Relaxed surfaces of Ta2C2N7Zr6Nb (P63mc)

Miller indices refer to the conventional cell with roughly a = 3.2 Å, c = 48.1 Å. A slab's termination, or an adsorbate's site, needn't be the most stable one. Unless it was free, the lattice is the bulk crystal's, which may come from another functional.

A (1 0 -1 12) slab (20 C, 70 N, 10 Nb, 20 Ta and 60 Zr atoms), relaxed in r2SCAN with the first 88 atoms held:
180
Lattice="3.1755 0 0 0 58.3393 0 0 0 28.5879" pbc="T T F"
Ta 1.588 39.197 11.941
N 0 44.059 11.941
N 0 2.035 12.017
Zr 1.588 13.313 11.971
N 0 18.177 11.973
Zr 1.588 23.049 11.98
C 0 34.473 12.036
N 0 40.838 11.955
Zr 1.588 42.482 11.971
Zr 1.588 45.709 11.962
N 0 47.347 11.973
Zr 1.588 48.969 11.975
N 0 50.618 11.994
Zr 1.588 52.219 11.98
N 0 53.831 11.974
Zr 1.588 55.518 12.021
N 1.588 11.15 12.711
Zr 0 16.021 12.718
N 1.588 20.93 12.75
C 1.588 37.087 12.717
Zr 0 25.83 12.776
N 1.588 27.525 12.827
Zr 0 29.076 12.78
N 1.588 30.686 12.773
Nb 0 32.351 12.803
Zr 0 58.246 12.78
C 0 4.267 13.547
Ta 1.588 5.835 13.512
C 0 7.399 13.473
Ta 1.588 8.99 13.453
N 0 13.852 13.453
Zr 1.588 18.763 13.486
N 0 23.624 13.486
Ta 1.588 35.005 13.512
Nb 1.588 2.663 13.559
N 0 56.176 13.583
Zr 0 11.757 14.239
N 1.588 16.621 14.241
Zr 0 21.493 14.248
Ta 0 37.641 14.209
N 1.588 39.282 14.223
Zr 0 40.927 14.239
N 1.588 42.503 14.209
Zr 0 44.154 14.23
N 1.588 45.791 14.241
Zr 0 47.414 14.242
Zr 0 50.663 14.248
N 1.588 52.275 14.242
N 1.588 0.479 14.284
C 1.588 32.918 14.303
N 1.588 49.062 14.262
Zr 0 53.963 14.288
N 0 9.594 14.979
Zr 1.588 14.466 14.985
N 0 19.374 15.018
Zr 1.588 24.275 15.044
Zr 1.588 27.521 15.048
N 0 29.131 15.04
C 0 35.531 14.984
Zr 1.588 56.69 15.048
N 0 25.969 15.095
Nb 1.588 30.795 15.071
C 1.588 5.843 15.74
Ta 0 7.434 15.72
N 1.588 12.297 15.721
Nb 0 1.107 15.827
C 1.588 2.711 15.815
Ta 0 4.279 15.779
Zr 0 17.207 15.754
N 1.588 22.068 15.754
Ta 0 33.449 15.779
N 1.588 54.62 15.851
Zr 1.588 10.202 16.507
N 0 15.066 16.509
Zr 1.588 19.938 16.516
Ta 1.588 36.085 16.476
N 0 37.727 16.491
Zr 1.588 39.371 16.507
N 0 40.948 16.477
Zr 1.588 42.598 16.497
N 0 44.235 16.509
Zr 1.588 45.858 16.51
N 0 47.507 16.53
Zr 1.588 49.107 16.516
N 0 50.719 16.51
C 0 31.362 16.571
Zr 1.588 52.407 16.556
N 0 57.263 16.552
C 0 37.295 7.738
N 1.588 30.668 8.231
N 1.588 33.782 8.206
Zr 0 32.263 8.329
N 1.588 23.891 8.385
Zr 0 28.93 8.365
Nb 0 35.429 8.465
Ta 1.588 38.003 8.902
N 0 26.906 9.011
Zr 1.588 21.972 9.06
N 0 0.724 9.234
Zr 0 24.804 9.384
N 1.588 42.334 9.631
N 1.588 45.647 9.609
N 1.588 48.926 9.588
N 1.588 52.24 9.648
N 1.588 55.419 9.619
Zr 0 14.675 9.83
N 1.588 19.788 9.811
C 1.588 36.024 9.829
Zr 0 44.005 9.764
Zr 0 47.321 9.781
Zr 0 50.556 9.796
Zr 0 53.844 9.79
Zr 0 57.073 9.824
Ta 0 40.785 9.891
Zr 1.588 1.472 10.333
Zr 1.588 17.714 10.442
N 0 22.482 10.472
Zr 1.588 27.403 10.511
Zr 1.588 30.624 10.511
N 0 32.244 10.471
C 0 38.643 10.455
N 0 12.646 10.591
N 0 29.109 10.588
Nb 1.588 33.87 10.6
N 1.588 25.18 11.146
C 1.588 5.779 11.24
C 1.588 8.963 11.157
N 1.588 15.434 11.188
Zr 0 20.288 11.191
Ta 0 36.587 11.241
N 1.588 57.751 11.285
Nb 0 4.254 11.443
Ta 0 7.37 11.377
Ta 0 10.553 11.368
Nb 0 29.233 17.135
Zr 0 22.661 17.228
C 1.588 33.988 17.203
N 1.588 8.068 17.297
Zr 0 12.95 17.262
N 1.588 17.794 17.277
Zr 0 25.945 17.268
N 1.588 27.592 17.337
Zr 0 55.06 17.339
N 1.588 24.368 17.448
C 0 4.294 17.898
Ta 1.588 5.931 17.95
N 0 20.445 17.933
Ta 1.588 2.781 17.982
N 0 10.761 18.005
Zr 1.588 15.507 18.039
Nb 1.588 57.914 18.011
C 0 1.174 18.061
Ta 1.588 32.026 18.126
N 0 53.035 18.188
Ta 0 34.59 18.56
N 1.588 13.443 18.662
Zr 0 18.453 18.656
Zr 0 37.735 18.671
Zr 0 40.996 18.672
Zr 0 44.229 18.695
Zr 0 47.511 18.712
Zr 0 50.759 18.744
N 1.588 36.17 18.843
N 1.588 39.324 18.837
N 1.588 55.746 18.767
N 1.588 42.633 18.883
N 1.588 45.857 18.871
N 1.588 49.113 18.852
Zr 0 8.471 19.1
C 0 32.712 19.299
N 0 6.4 19.427
Zr 1.588 11.296 19.413
Zr 1.588 53.757 19.851
Ta 0 4.347 19.969
Ta 0 1.267 20.116
N 1.588 9.367 20.088
Nb 0 56.505 20.133
C 1.588 2.933 20.279
C 1.588 58.071 20.303
N 0 54.615 20.876

A (1 0 -1 12) slab (20 C, 70 N, 10 Nb, 20 Ta and 60 Zr atoms), relaxed in r2SCAN with the first 62 atoms held:
180
Lattice="3.1755 0 0 0 58.3393 0 0 0 25.6637" pbc="T T F"
N 1.588 0.057 11.319
Zr 0 1.658 11.305
N 1.588 3.27 11.299
Zr 0 4.957 11.345
N 1.588 9.813 11.341
Zr 0 21.091 11.296
N 1.588 25.955 11.298
Zr 0 30.827 11.305
Ta 0 46.975 11.265
N 1.588 48.616 11.28
Zr 0 50.261 11.296
N 1.588 51.837 11.266
Zr 0 53.488 11.286
N 1.588 55.125 11.298
Zr 0 56.748 11.299
C 1.588 42.252 11.36
N 0 18.928 12.036
Zr 1.588 23.8 12.042
C 0 44.865 12.041
Zr 1.588 7.685 12.105
N 0 28.708 12.075
Zr 1.588 33.609 12.101
Zr 1.588 36.855 12.105
N 0 38.464 12.097
Nb 1.588 40.129 12.128
N 0 35.303 12.152
Ta 0 13.613 12.836
C 1.588 15.177 12.797
Ta 0 16.768 12.777
N 1.588 21.63 12.778
Zr 0 26.541 12.811
N 1.588 31.402 12.811
Ta 0 42.783 12.836
N 1.588 5.615 12.908
Nb 0 10.441 12.884
C 1.588 12.045 12.872
Ta 1.588 45.419 13.533
N 0 47.061 13.547
N 0 50.282 13.534
Zr 1.588 0.102 13.573
N 0 1.714 13.567
Zr 1.588 3.402 13.613
N 0 8.258 13.609
Zr 1.588 19.535 13.564
N 0 24.4 13.566
Zr 1.588 29.272 13.573
C 0 40.696 13.628
Zr 1.588 48.705 13.564
Zr 1.588 51.932 13.554
N 0 53.569 13.566
Zr 1.588 55.192 13.567
N 0 56.841 13.586
N 1.588 17.372 14.303
Zr 0 22.244 14.31
N 1.588 27.153 14.342
C 1.588 43.309 14.309
Zr 0 6.129 14.372
Zr 0 32.053 14.369
N 1.588 33.747 14.42
Zr 0 35.299 14.372
N 1.588 36.909 14.365
Nb 0 38.574 14.395
N 0 41.563 7.517
Zr 1.588 26.837 7.608
N 0 38.451 7.566
Zr 1.588 40.043 7.648
Zr 1.588 10.779 7.678
N 0 31.728 7.718
Zr 1.588 36.701 7.684
N 0 21.63 7.774
Nb 1.588 43.144 7.822
C 0 47.825 7.753
Zr 0 29.798 8.23
C 1.588 15.062 8.312
C 1.588 18.215 8.297
N 1.588 24.838 8.329
N 1.588 34.694 8.342
N 1.588 8.763 8.404
Ta 0 45.914 8.396
Nb 0 13.561 8.51
Ta 0 16.648 8.486
Ta 0 19.75 8.522
Zr 1.588 22.632 8.685
Zr 1.588 32.609 8.737
N 0 4.87 8.932
Ta 1.588 48.457 8.932
N 0 53.48 8.925
N 0 56.732 8.914
N 0 1.69 8.977
N 0 27.464 8.989
Zr 1.588 0.007 9.119
Zr 1.588 3.305 9.116
Zr 1.588 6.529 9.122
N 0 11.351 9.067
N 0 50.309 9.063
Zr 1.588 51.858 9.093
Zr 1.588 55.131 9.109
C 0 43.741 9.162
Zr 0 9.221 9.772
Zr 0 25.312 9.785
N 1.588 30.235 9.797
Zr 0 35.194 9.844
Zr 0 38.409 9.848
N 1.588 40.013 9.786
C 1.588 46.392 9.779
N 1.588 20.445 9.858
N 1.588 36.9 9.896
Nb 0 41.643 9.905
N 0 23.153 10.426
Zr 1.588 28.057 10.453
N 0 32.955 10.481
Ta 1.588 44.31 10.549
N 0 7.138 10.617
Nb 1.588 11.932 10.645
C 0 13.549 10.646
Ta 1.588 15.071 10.602
C 0 16.684 10.56
Ta 1.588 18.291 10.611
Ta 1.588 12.107 15.043
C 0 13.645 15.03
Ta 1.588 15.257 15.01
Nb 1.588 8.927 15.067
C 0 10.526 15.119
N 0 20.071 15.144
N 0 29.859 15.082
Ta 1.588 41.244 15.109
N 0 4.079 15.238
Zr 1.588 24.998 15.153
N 1.588 0.125 15.797
N 1.588 6.787 15.78
Zr 0 17.912 15.847
Ta 0 43.921 15.752
Zr 0 47.17 15.821
N 1.588 48.73 15.819
Zr 0 1.85 15.885
N 1.588 22.808 15.887
Zr 0 27.741 15.886
C 1.588 39.18 15.899
N 1.588 45.532 15.852
Zr 0 50.347 15.861
N 1.588 51.992 15.876
Zr 0 53.624 15.862
N 1.588 55.253 15.861
Zr 0 56.874 15.873
N 0 15.818 16.546
C 0 41.831 16.491
N 0 25.583 16.633
Zr 1.588 30.431 16.56
Zr 1.588 33.682 16.592
N 0 35.198 16.589
Nb 1.588 37.125 16.745
N 0 32.105 16.781
Zr 1.588 20.519 16.911
Zr 1.588 4.5 16.967
Nb 0 7.416 17.165
Ta 0 10.547 17.191
Ta 0 13.653 17.159
N 1.588 18.327 17.228
C 1.588 12.162 17.347
N 1.588 28.257 17.293
Ta 0 39.673 17.275
N 1.588 2.379 17.361
C 1.588 9.019 17.357
Zr 0 23.299 17.4
Ta 1.588 42.446 17.816
N 0 5.557 17.874
N 0 21.337 17.934
C 0 37.754 17.916
Zr 1.588 0.253 17.974
Zr 1.588 16.3 17.992
Zr 1.588 26.254 18.026
Zr 1.588 45.523 18.01
Zr 1.588 48.775 18.022
Zr 1.588 52.01 18.056
Zr 1.588 55.307 18.05
N 0 43.967 18.152
N 0 47.109 18.172
N 0 50.409 18.235
N 0 53.646 18.218
N 0 56.918 18.195

A (0001) slab (8 C, 28 N, 4 Nb, 8 Ta and 24 Zr atoms), relaxed in r2SCAN with the first 58 atoms held:
72
Lattice="3.1755 0 0 0 5.5002 0 0 0 63.1082" pbc="T T F"
Zr 0 1.833 12.851
Zr 1.588 4.583 12.851
N 1.588 0.917 14.222
N 0 3.667 14.222
Zr 0 0 15.534
Zr 1.588 2.75 15.534
N 0 1.833 16.86
N 1.588 4.583 16.86
Zr 1.588 0.917 18.278
Zr 0 3.667 18.278
N 0 1.833 19.703
N 1.588 4.583 19.703
Zr 0 0 20.956
Zr 1.588 2.75 20.956
N 1.588 0.917 22.28
N 0 3.667 22.28
Nb 0 1.833 23.67
Nb 1.588 4.583 23.67
C 1.588 0.917 24.986
C 0 3.667 24.986
Ta 0 0 26.259
Ta 1.588 2.75 26.259
C 0 1.833 27.526
C 1.588 4.583 27.526
Ta 1.588 0.917 28.827
Ta 0 3.667 28.827
N 0 1.833 30.189
N 1.588 4.583 30.189
Zr 0 0 31.554
Zr 1.588 2.75 31.554
N 1.588 0.917 32.837
N 0 3.667 32.837
Zr 0 1.833 34.21
Zr 1.588 4.583 34.21
N 0 0 35.566
N 1.588 2.75 35.566
Zr 1.588 0.917 36.905
Zr 0 3.667 36.905
N 0 1.833 38.276
N 1.588 4.583 38.276
Zr 0 0 39.588
Zr 1.588 2.75 39.588
N 1.588 0.917 40.914
N 0 3.667 40.914
Zr 0 1.833 42.332
Zr 1.588 4.583 42.332
N 1.588 0.917 43.758
N 0 3.667 43.758
Zr 0 0 45.011
Zr 1.588 2.75 45.011
N 0 1.833 46.334
N 1.588 4.583 46.334
Nb 1.588 0.917 47.724
Nb 0 3.667 47.724
C 0 1.833 49.04
C 1.588 4.583 49.04
Ta 0 0 50.313
Ta 1.588 2.75 50.313
Zr 0 0.21 7.704
N 1.588 4.689 8.793
N 0 1.774 8.935
Zr 0 3.674 10.038
Zr 1.588 0.961 10.257
N 1.588 2.796 11.488
N 0 5.478 11.503
C 1.588 0.913 51.535
C 0 3.68 51.578
Ta 0 1.813 52.815
Ta 1.588 4.637 52.929
N 1.588 0.925 54.146
N 0 3.653 54.243
Zr 1.588 2.605 55.222
